Relaxed surfaces of LiNiSbO4 (P4122)

Miller indices refer to the conventional cell with roughly a = 6.1 Å, c = 8.5 Å. A slab's termination, or an adsorbate's site, needn't be the most stable one. Unless it was free, the lattice is the bulk crystal's, which may come from another functional.

A (110) slab (8 Li, 8 Ni, 32 O and 8 Sb atoms), relaxed in r2SCAN:
56
Lattice="8.5098 0 0 0 8.5492 0 0 0 22.8292" pbc="T T F"
Li 6.832 2.803 7.89
O 2.234 1.266 8.07
O 4.149 3.106 8.115
O 6.61 5.316 8.081
O 8.419 7.294 8.088
Ni 4.227 1.096 8.248
O 0.167 3.371 8.223
Ni 6.434 7.414 8.228
O 6.33 0.987 8.341
O 1.986 5.151 8.256
O 4.415 7.629 8.325
Sb 2.245 3.144 8.406
Sb 8.491 5.422 8.434
Li 1.078 0.005 9.021
Li 5.235 4.372 9.226
Sb 4.25 7.42 10.235
O 4.391 0.925 10.319
Sb 6.413 1.089 10.292
O 6.481 3.041 10.308
O 2.069 3.27 10.323
O 0.112 5.255 10.348
O 6.292 7.602 10.307
Ni 0.031 3.217 10.426
O 4.184 5.488 10.397
O 8.416 1.096 10.522
Ni 2.146 5.294 10.465
O 2.243 7.434 10.487
Li 3.219 2.161 11.409
Li 7.474 6.388 11.421
O 6.498 1.115 12.342
O 4.161 7.453 12.307
O 8.439 3.061 12.432
Ni 6.401 3.255 12.365
Ni 4.286 5.332 12.403
O 2.037 0.947 12.522
O 4.367 3.294 12.481
O 6.324 5.279 12.507
O 2.226 5.508 12.522
Sb 2.158 7.46 12.537
O 0.136 7.625 12.51
Sb 8.505 1.129 12.594
Li 0.981 4.177 13.603
Li 5.333 8.545 13.809
Sb 4.236 3.127 14.395
Sb 6.5 5.405 14.423
O 0.161 0.921 14.504
O 2.076 7.562 14.488
Ni 2.179 1.135 14.602
O 6.24 3.398 14.573
O 4.422 5.178 14.607
Ni 8.482 7.453 14.581
O 4.164 1.255 14.741
O 2.355 3.233 14.748
O 8.404 5.443 14.714
O 6.489 7.283 14.76
Li 2.577 5.746 14.939

A (110) slab with OH added as an adsorbate (1 H, 8 Li, 8 Ni, 33 O and 8 Sb atoms, net moment 1 μB), relaxed in r2SCAN with the first 29 atoms held:
58
Lattice="8.5098 0 0 0 8.5492 0 0 0 22.8292" pbc="T T F"
Li 6.832 2.803 6.64
O 2.234 1.266 6.82
O 6.61 5.316 6.831
O 8.419 7.294 6.838
O 4.149 3.106 6.865
Ni 4.227 1.096 6.998
O 0.167 3.371 6.973
O 1.986 5.151 7.006
Ni 6.434 7.414 6.978
O 6.33 0.987 7.091
O 4.415 7.629 7.075
Sb 2.245 3.144 7.156
Sb 8.491 5.422 7.184
Li 1.078 0.005 7.771
Li 5.235 4.372 7.976
Sb 6.413 1.089 9.042
Sb 4.25 7.42 8.985
O 4.391 0.925 9.069
O 6.481 3.041 9.058
O 2.069 3.27 9.073
O 0.112 5.255 9.098
O 4.184 5.488 9.147
O 6.292 7.602 9.057
Ni 0.031 3.217 9.176
Ni 2.146 5.294 9.215
O 2.243 7.434 9.237
O 8.416 1.096 9.272
Li 3.219 2.161 10.159
Li 7.474 6.388 10.171
O 6.503 1.105 11.082
Ni 6.404 3.301 11.146
O 4.157 7.471 11.069
O 8.458 3.047 11.199
O 4.355 3.292 11.206
Ni 4.332 5.336 11.18
O 0.148 7.62 11.213
O 2.026 0.936 11.287
Sb 8.497 1.121 11.32
O 2.23 5.509 11.254
Sb 2.166 7.45 11.268
O 6.35 5.299 11.4
Li 1.006 4.226 12.272
Li 5.404 0.044 12.513
Sb 4.236 3.118 13.12
O 0.121 0.793 13.24
O 6.228 3.342 13.23
O 1.949 7.524 13.238
Ni 2.165 1.142 13.349
O 4.373 5.172 13.298
Ni 8.505 7.426 13.25
O 4.129 1.232 13.447
Sb 6.471 5.387 13.396
O 8.473 5.578 13.425
O 6.671 7.358 13.376
O 2.334 3.198 13.463
Li 2.529 5.676 13.721
O 6.228 5.216 15.324
H 7.025 5.51 15.778

A (110) slab (8 Li, 8 Ni, 32 O and 8 Sb atoms), relaxed in r2SCAN with the first 29 atoms held:
56
Lattice="8.5098 0 0 0 8.5492 0 0 0 22.8292" pbc="T T F"
Li 6.832 2.803 6.64
O 2.234 1.266 6.82
O 6.61 5.316 6.831
O 8.419 7.294 6.838
O 4.149 3.106 6.865
Ni 4.227 1.096 6.998
O 0.167 3.371 6.973
O 1.986 5.151 7.006
Ni 6.434 7.414 6.978
O 6.33 0.987 7.091
O 4.415 7.629 7.075
Sb 2.245 3.144 7.156
Sb 8.491 5.422 7.184
Li 1.078 0.005 7.771
Li 5.235 4.372 7.976
Sb 6.413 1.089 9.042
Sb 4.25 7.42 8.985
O 4.391 0.925 9.069
O 6.481 3.041 9.058
O 2.069 3.27 9.073
O 0.112 5.255 9.098
O 4.184 5.488 9.147
O 6.292 7.602 9.057
Ni 0.031 3.217 9.176
Ni 2.146 5.294 9.215
O 2.243 7.434 9.237
O 8.416 1.096 9.272
Li 3.219 2.161 10.159
Li 7.474 6.388 10.171
O 6.503 1.104 11.083
O 4.161 7.472 11.068
O 8.444 3.051 11.198
O 4.351 3.292 11.203
Ni 6.393 3.288 11.162
Ni 4.321 5.337 11.197
O 2.23 5.513 11.249
O 0.15 7.627 11.218
O 2.026 0.941 11.276
Sb 8.499 1.126 11.318
Sb 2.172 7.457 11.265
O 6.355 5.304 11.43
Li 1.022 4.209 12.241
Li 5.405 0.069 12.515
Sb 4.205 3.118 13.119
O 0.131 0.812 13.242
O 6.201 3.295 13.249
O 1.97 7.549 13.232
Ni 2.163 1.137 13.343
O 4.291 5.141 13.321
Ni 0.026 7.454 13.259
O 2.295 3.164 13.441
Sb 6.523 5.4 13.397
O 0.057 5.606 13.387
O 6.715 7.415 13.394
O 4.117 1.229 13.456
Li 2.421 5.651 13.685

A (110) slab (8 Li, 8 Ni, 32 O and 8 Sb atoms), relaxed in HSE06+D4 with the first 29 atoms held:
56
Lattice="8.5098 0 0 0 8.5492 0 0 0 22.8292" pbc="T T F"
Li 6.832 2.803 6.64
O 2.234 1.266 6.82
O 6.61 5.316 6.831
O 8.419 7.294 6.838
O 4.149 3.106 6.865
Ni 4.227 1.096 6.998
O 0.167 3.371 6.973
O 1.986 5.151 7.006
Ni 6.434 7.414 6.978
O 6.33 0.987 7.091
O 4.415 7.629 7.075
Sb 2.245 3.144 7.156
Sb 8.491 5.422 7.184
Li 1.078 0.005 7.771
Li 5.235 4.372 7.976
Sb 6.413 1.089 9.042
Sb 4.25 7.42 8.985
O 4.391 0.925 9.069
O 6.481 3.041 9.058
O 2.069 3.27 9.073
O 0.112 5.255 9.098
O 4.184 5.488 9.147
O 6.292 7.602 9.057
Ni 0.031 3.217 9.176
Ni 2.146 5.294 9.215
O 2.243 7.434 9.237
O 8.416 1.096 9.272
Li 3.219 2.161 10.159
Li 7.474 6.388 10.171
O 4.147 7.461 11.035
O 6.512 1.107 11.072
Ni 6.406 3.252 11.095
Ni 4.284 5.332 11.131
O 2.028 0.938 11.24
O 8.444 3.043 11.182
O 4.37 3.292 11.209
O 6.324 5.277 11.232
O 0.144 7.631 11.227
Sb 0.001 1.121 11.32
O 2.226 5.527 11.268
Sb 2.152 7.467 11.263
Li 0.969 4.166 12.363
Li 5.336 8.547 12.553
Sb 4.237 3.13 13.108
Sb 6.488 5.402 13.133
O 0.161 0.912 13.218
O 2.076 7.564 13.204
Ni 2.185 1.132 13.327
O 6.22 3.415 13.312
O 4.428 5.169 13.33
Ni 8.474 7.447 13.306
O 4.179 1.269 13.449
O 8.373 5.429 13.437
O 2.371 3.231 13.467
O 6.467 7.264 13.473
Li 2.622 5.78 13.621

A (110) slab with OH added as an adsorbate (1 H, 8 Li, 8 Ni, 33 O and 8 Sb atoms, net moment 1 μB), relaxed in HSE06+D4 with the first 29 atoms held:
58
Lattice="8.5098 0 0 0 8.5492 0 0 0 22.8292" pbc="T T F"
Li 6.832 2.803 6.64
O 2.234 1.266 6.82
O 6.61 5.316 6.831
O 8.419 7.294 6.838
O 4.149 3.106 6.865
Ni 4.227 1.096 6.998
O 0.167 3.371 6.973
O 1.986 5.151 7.006
Ni 6.434 7.414 6.978
O 6.33 0.987 7.091
O 4.415 7.629 7.075
Sb 2.245 3.144 7.156
Sb 8.491 5.422 7.184
Li 1.078 0.005 7.771
Li 5.235 4.372 7.976
Sb 6.413 1.089 9.042
Sb 4.25 7.42 8.985
O 4.391 0.925 9.069
O 6.481 3.041 9.058
O 2.069 3.27 9.073
O 0.112 5.255 9.098
O 4.184 5.488 9.147
O 6.292 7.602 9.057
Ni 0.031 3.217 9.176
Ni 2.146 5.294 9.215
O 2.243 7.434 9.237
O 8.416 1.096 9.272
Li 3.219 2.161 10.159
Li 7.474 6.388 10.171
O 4.14 7.479 11.047
O 6.517 1.099 11.063
Ni 6.41 3.301 11.125
O 8.466 3.027 11.199
O 4.356 3.288 11.181
Ni 4.333 5.336 11.157
O 2.229 5.523 11.25
Sb 2.159 7.454 11.246
O 0.156 7.624 11.181
O 2.017 0.925 11.263
Sb 8.502 1.111 11.297
O 6.351 5.299 11.376
Li 1.007 4.223 12.261
Li 5.417 0.064 12.5
Sb 4.24 3.124 13.081
O 0.114 0.776 13.204
O 6.213 3.356 13.21
Ni 8.498 7.42 13.216
O 1.935 7.512 13.206
Ni 2.171 1.142 13.327
O 4.384 5.169 13.271
O 6.673 7.354 13.316
O 4.145 1.251 13.412
O 2.356 3.21 13.436
Sb 6.464 5.392 13.351
O 8.453 5.584 13.38
Li 2.567 5.694 13.649
O 6.242 5.247 15.275
H 7.086 5.38 15.712
